Relaxed structures from a DFT study of a vacancy of Hf next to interstitial H in HfO2 (P21/c)

They can include metastable forms, forms that only their symmetry keeps from distorting, and reference structures, such as a clean host or a free molecule. Many lattices were held, and may come from another functional. Learned potentials proposed many of the starting structures, and made any amorphous part.

A supercell with the defect (1 H, 31 Hf and 64 O atoms, charge -3), relaxed in r2SCAN:
96
Lattice="1.7293 0 -10.4475 9.3624 0 5.2101 -5.1136 -10.3633 0.0068" pbc="T T T"
O -1.322 -8.628 -9.625
Hf 0.437 -2.377 -9.31
Hf -2.523 -10.191 -8.902
O 4.377 -0.825 -8.694
O -0.794 -6.079 -8.637
O 0.954 -3.958 -8.066
O 1.074 -9.017 -7.954
O 1.473 -1.231 -7.86
O 1.567 -6.521 -7.718
O -1.762 -9.516 -7.003
O 3.394 -4.327 -7.001
Hf 5.128 -5.434 -6.746
Hf 0.04 -5.313 -6.729
H 3.336 -3.396 -6.683
Hf 5.065 -0.275 -6.741
Hf 2.176 -8.005 -6.315
Hf 7.296 -2.795 -6.286
O 4.063 -1.83 -6.104
O -1.175 -6.886 -6.032
O 3.926 -6.93 -6.049
O 0.604 -9.117 -5.335
O 5.732 -9.138 -5.341
O 5.741 -3.966 -5.336
O 0.426 -4.05 -5.187
O 1.165 -6.479 -5.118
O 6.229 -6.46 -5.114
O 6.298 -1.246 -5.122
O 0.978 -1.114 -5.066
O 2.94 -8.669 -4.427
O -2.186 -8.596 -4.401
O 8.037 -3.459 -4.417
Hf -0.446 -7.539 -4.152
O 2.922 -3.479 -4.211
Hf -0.392 -2.391 -4.203
Hf 4.533 -2.394 -4.218
Hf 4.645 -7.56 -4.135
Hf 1.747 -10.172 -3.691
Hf -3.382 -10.13 -3.726
Hf 6.877 -4.959 -3.689
Hf 1.729 -4.931 -3.722
O 3.485 -0.799 -3.472
O 3.469 -6.08 -3.416
O -1.626 -6.025 -3.42
O 8.518 -0.923 -3.409
O 0.18 -9.022 -2.722
O 5.302 -8.987 -2.728
O 5.306 -3.857 -2.722
O 0.178 -3.828 -2.669
O 0.662 -6.531 -2.494
O 5.795 -6.507 -2.505
O 0.701 -1.337 -2.508
O 5.759 -1.333 -2.508
O -2.628 -9.513 -1.781
O 2.507 -9.494 -1.798
O 7.606 -4.32 -1.803
O 2.452 -4.389 -1.73
Hf -0.88 -5.392 -1.518
Hf 4.212 -5.386 -1.541
Hf 9.388 -0.264 -1.542
Hf 4.221 -0.217 -1.547
Hf 1.331 -8.003 -1.092
Hf 6.462 -7.967 -1.105
Hf 1.324 -2.814 -1.098
Hf 6.424 -2.802 -1.111
O -2.061 -6.917 -0.815
O 3.048 -6.909 -0.803
O 3.072 -1.755 -0.847
O 8.132 -1.735 -0.843
O -0.239 -9.107 -0.12
O 4.878 -9.027 -0.141
O -0.229 -3.921 -0.12
O 4.842 -3.912 -0.118
O 0.239 -6.423 0.121
O 5.361 -6.396 0.103
O 0.275 -1.275 0.068
O 5.351 -1.244 0.099
O 2.069 -8.631 0.815
O 2.058 -3.428 0.835
O 7.133 -3.413 0.812
Hf -1.332 -7.546 1.104
Hf 3.795 -7.539 1.074
Hf 3.791 -2.371 1.083
Hf 0.902 -10.156 1.529
Hf 0.852 -4.923 1.541
Hf 6.022 -4.933 1.516
O 2.611 -6.04 1.82
O 7.723 -0.881 1.796
O 4.426 -9.024 2.49
O 4.439 -3.849 2.501
O 4.945 -6.529 2.718
O 4.941 -1.342 2.703
O 1.642 -9.513 3.422
O 6.742 -4.325 3.431
Hf 8.477 -0.253 3.669
Hf 5.58 -8.013 4.149
O 7.309 -1.738 4.417

A supercell with the defect (1 H, 31 Hf and 64 O atoms, charge -3), relaxed in HSE06:
96
Lattice="1.7293 0 -10.4475 9.3624 0 5.2101 -5.1136 -10.3633 0.0068" pbc="T T T"
O -1.311 -8.642 -9.642
Hf 0.431 -2.376 -9.31
Hf -2.523 -10.191 -8.902
O 4.366 -0.841 -8.679
O -0.803 -6.093 -8.619
O 0.961 -3.962 -8.076
O 1.088 -9.014 -7.965
O 1.458 -1.217 -7.865
O 1.556 -6.516 -7.708
O -1.752 -9.499 -7.022
O 3.411 -4.317 -7.023
Hf 5.127 -5.438 -6.745
Hf 0.036 -5.308 -6.727
H 3.338 -3.4 -6.686
Hf 5.063 -0.275 -6.743
Hf 2.18 -8.005 -6.314
Hf 7.3 -2.795 -6.285
O 4.056 -1.805 -6.085
O -1.184 -6.87 -6.014
O 3.917 -6.915 -6.03
O 0.615 -9.116 -5.345
O 5.744 -9.139 -5.349
O 5.753 -3.966 -5.346
O 0.431 -4.049 -5.187
O 1.157 -6.483 -5.108
O 6.217 -6.463 -5.105
O 6.294 -1.25 -5.115
O 0.958 -1.106 -5.058
O 2.951 -8.688 -4.445
O -2.175 -8.615 -4.42
O 8.047 -3.476 -4.435
Hf -0.451 -7.538 -4.153
O 2.95 -3.519 -4.244
Hf -0.399 -2.392 -4.203
Hf 4.527 -2.395 -4.222
Hf 4.639 -7.56 -4.133
Hf 1.751 -10.175 -3.693
Hf -3.381 -10.129 -3.726
Hf 6.881 -4.958 -3.687
Hf 1.735 -4.93 -3.722
O 3.467 -0.824 -3.454
O 3.457 -6.103 -3.393
O -1.637 -6.041 -3.405
O 8.502 -0.943 -3.388
O 0.19 -9.027 -2.732
O 5.313 -8.984 -2.736
O 5.318 -3.859 -2.727
O 0.189 -3.83 -2.673
O 0.648 -6.532 -2.485
O 5.786 -6.502 -2.496
O 0.69 -1.336 -2.502
O 5.749 -1.328 -2.498
O -2.617 -9.495 -1.8
O 2.517 -9.478 -1.816
O 7.617 -4.301 -1.819
O 2.465 -4.368 -1.75
Hf -0.885 -5.393 -1.518
Hf 4.208 -5.387 -1.54
Hf 9.38 -0.263 -1.541
Hf 4.216 -0.218 -1.547
Hf -3.778 -8.015 -1.059
Hf 1.335 -8.005 -1.094
Hf 6.467 -7.967 -1.106
Hf 1.324 -2.814 -1.096
Hf 6.425 -2.802 -1.111
O -2.073 -6.899 -0.796
O 3.034 -6.891 -0.784
O 3.061 -1.738 -0.83
O 8.121 -1.721 -0.825
O -0.228 -9.106 -0.131
O 4.889 -9.021 -0.149
O -0.22 -3.922 -0.126
O 4.85 -3.908 -0.126
O 0.226 -6.425 0.13
O 5.348 -6.396 0.112
O 0.265 -1.28 0.073
O 5.339 -1.245 0.107
O 2.08 -8.649 0.796
O 2.065 -3.444 0.819
O 7.137 -3.427 0.796
Hf -1.338 -7.543 1.105
Hf 3.79 -7.539 1.074
Hf 3.786 -2.371 1.082
Hf 0.906 -10.155 1.528
Hf 0.853 -4.925 1.539
Hf 6.024 -4.932 1.516
O 2.601 -6.058 1.837
O 7.711 -0.896 1.814
O 4.435 -9.026 2.481
O 4.449 -3.851 2.492
O 4.934 -6.53 2.727
O 4.93 -1.34 2.71
O 1.652 -9.497 3.404
O 6.752 -4.31 3.414
Hf 8.472 -0.254 3.668
O 7.299 -1.722 4.435

A supercell with the defect (1 H, 31 Hf and 64 O atoms, charge -3), relaxed in PBEsol:
96
Lattice="1.7293 0 -10.4475 9.3624 0 5.2101 -5.1136 -10.3633 0.0068" pbc="T T T"
O -1.321 -8.629 -9.624
Hf 0.435 -2.374 -9.312
Hf -2.528 -10.187 -8.904
O 4.373 -0.828 -8.692
O -0.795 -6.08 -8.634
O 0.95 -3.958 -8.064
O 1.071 -9.018 -7.95
O 1.468 -1.229 -7.864
O 1.569 -6.52 -7.716
O -1.764 -9.527 -6.999
O 3.422 -4.298 -7.015
Hf 5.126 -5.439 -6.748
Hf 0.042 -5.318 -6.726
H 3.426 -3.338 -6.691
Hf 5.064 -0.288 -6.741
Hf 2.172 -8.011 -6.314
Hf 7.29 -2.803 -6.288
O 4.074 -1.869 -6.121
O -1.177 -6.889 -6.032
O 3.919 -6.926 -6.045
O 0.602 -9.121 -5.334
O 5.731 -9.14 -5.339
O 5.745 -3.972 -5.332
O 0.424 -4.05 -5.182
O 1.163 -6.478 -5.118
O 6.229 -6.464 -5.114
O 6.292 -1.246 -5.123
O 0.977 -1.115 -5.069
O 2.941 -8.671 -4.429
O -2.186 -8.595 -4.401
O 8.037 -3.459 -4.417
Hf -0.445 -7.534 -4.151
O 2.929 -3.479 -4.206
Hf -0.391 -2.386 -4.199
Hf 4.544 -2.395 -4.209
Hf 4.646 -7.555 -4.134
Hf 1.742 -10.167 -3.693
Hf -3.385 -10.126 -3.726
Hf 6.876 -4.958 -3.689
Hf 1.726 -4.926 -3.72
O 3.487 -0.798 -3.48
O 3.466 -6.081 -3.412
O -1.627 -6.026 -3.417
O 8.51 -0.927 -3.406
O 0.179 -9.021 -2.719
O 5.302 -8.986 -2.726
O 5.306 -3.857 -2.721
O 0.177 -3.828 -2.666
O 0.662 -6.532 -2.494
O 5.794 -6.51 -2.506
O 0.7 -1.338 -2.511
O 5.757 -1.337 -2.511
O -2.626 -9.516 -1.783
O 2.507 -9.493 -1.801
O 7.606 -4.322 -1.801
O 2.453 -4.391 -1.73
Hf -0.876 -5.397 -1.514
Hf 4.214 -5.393 -1.539
Hf 9.385 -0.265 -1.543
Hf 4.224 -0.22 -1.547
Hf 1.328 -8.006 -1.091
Hf 6.46 -7.974 -1.105
Hf 1.323 -2.819 -1.098
Hf 6.423 -2.808 -1.11
O -2.063 -6.919 -0.812
O 3.045 -6.91 -0.801
O 3.072 -1.754 -0.848
O 8.129 -1.733 -0.84
O -0.239 -9.109 -0.117
O 4.878 -9.029 -0.139
O -0.228 -3.92 -0.116
O 4.843 -3.914 -0.116
O 0.238 -6.421 0.123
O 5.36 -6.397 0.101
O 0.273 -1.276 0.066
O 5.351 -1.243 0.097
O 2.071 -8.633 0.813
O 2.062 -3.427 0.828
O 7.134 -3.412 0.811
Hf -1.329 -7.541 1.106
Hf 3.798 -7.536 1.077
Hf 3.796 -2.367 1.082
Hf 0.899 -10.151 1.529
Hf 0.853 -4.912 1.549
Hf 6.02 -4.93 1.516
O 2.606 -6.046 1.822
O 7.718 -0.882 1.799
O 4.425 -9.024 2.493
O 4.444 -3.848 2.501
O 4.946 -6.531 2.716
O 4.94 -1.342 2.701
O 1.644 -9.511 3.421
O 6.745 -4.326 3.432
Hf 8.477 -0.259 3.67
Hf 5.577 -8.019 4.15
O 7.303 -1.739 4.418

A supercell with the defect (1 H, 31 Hf and 64 O atoms, charge -3), relaxed in RPBE:
96
Lattice="1.7293 0 -10.4475 9.3624 0 5.2101 -5.1136 -10.3633 0.0068" pbc="T T T"
O -1.345 -8.6 -9.591
Hf 0.445 -2.378 -9.31
Hf -2.527 -10.195 -8.9
O -0.772 -6.048 -8.673
O 4.397 -0.796 -8.723
O 0.95 -3.942 -8.043
O 1.052 -9.02 -7.938
O 1.502 -1.261 -7.849
O 1.585 -6.525 -7.727
O -1.788 -9.556 -6.962
O 3.363 -4.334 -6.947
Hf 5.124 -5.43 -6.748
Hf 0.047 -5.315 -6.73
H 3.377 -3.369 -6.685
Hf 5.056 -0.29 -6.736
Hf 2.168 -8.011 -6.313
Hf 7.291 -2.798 -6.283
O 3.94 -6.958 -6.084
O -1.152 -6.922 -6.068
O 4.058 -1.886 -6.143
O 0.587 -9.126 -5.322
O 5.713 -9.141 -5.332
O 5.721 -3.97 -5.32
O 0.434 -4.045 -5.194
O 1.177 -6.47 -5.128
O 6.243 -6.456 -5.126
O 6.297 -1.242 -5.131
O 1.026 -1.137 -5.089
O -2.213 -8.554 -4.363
O 2.915 -8.632 -4.39
O 8.017 -3.426 -4.382
Hf -0.443 -7.54 -4.152
Hf -0.372 -2.389 -4.208
Hf 4.526 -2.396 -4.215
Hf 4.649 -7.56 -4.139
O 2.854 -3.386 -4.125
Hf 1.742 -10.172 -3.686
Hf -3.381 -10.136 -3.73
Hf 6.873 -4.959 -3.688
Hf 1.726 -4.928 -3.72
O 3.498 -6.026 -3.462
O 3.529 -0.741 -3.518
O -1.603 -5.994 -3.449
O 8.55 -0.883 -3.449
O 0.168 -9.013 -2.707
O 5.285 -8.992 -2.719
O 5.288 -3.852 -2.715
O 0.159 -3.825 -2.663
O 0.682 -6.532 -2.505
O 5.806 -6.518 -2.518
O 0.72 -1.34 -2.522
O 5.774 -1.343 -2.519
O 2.487 -9.534 -1.762
O 7.583 -4.359 -1.768
O -2.65 -9.556 -1.747
O 2.422 -4.441 -1.681
Hf -0.873 -5.394 -1.515
Hf 4.217 -5.384 -1.542
Hf 9.405 -0.271 -1.543
Hf 4.228 -0.215 -1.548
Hf 1.332 -8.004 -1.089
Hf 6.459 -7.969 -1.102
Hf 1.33 -2.817 -1.103
Hf 6.425 -2.804 -1.107
O 3.1 -1.792 -0.885
O 8.16 -1.767 -0.877
O -2.037 -6.956 -0.848
O 3.079 -6.952 -0.842
O -0.253 -9.113 -0.106
O 4.865 -9.043 -0.13
O -0.241 -3.921 -0.109
O 4.833 -3.918 -0.105
O 0.256 -6.418 0.115
O 5.378 -6.394 0.092
O 0.291 -1.27 0.058
O 5.369 -1.24 0.09
O 7.125 -3.382 0.844
O 2.048 -8.595 0.852
O 2.042 -3.394 0.867
Hf -1.326 -7.55 1.104
Hf 3.801 -7.539 1.076
Hf 3.798 -2.371 1.084
Hf 0.9 -10.156 1.532
Hf 6.023 -4.932 1.519
Hf 0.85 -4.914 1.55
O 2.629 -6.006 1.788
O 7.748 -0.847 1.76
O 4.414 -9.02 2.499
O 4.425 -3.845 2.513
O 4.96 -6.532 2.708
O 4.956 -1.348 2.696
O 1.622 -9.546 3.456
O 6.721 -4.362 3.468
Hf 8.481 -0.255 3.666
Hf 5.577 -8.016 4.148
O 7.327 -1.772 4.382
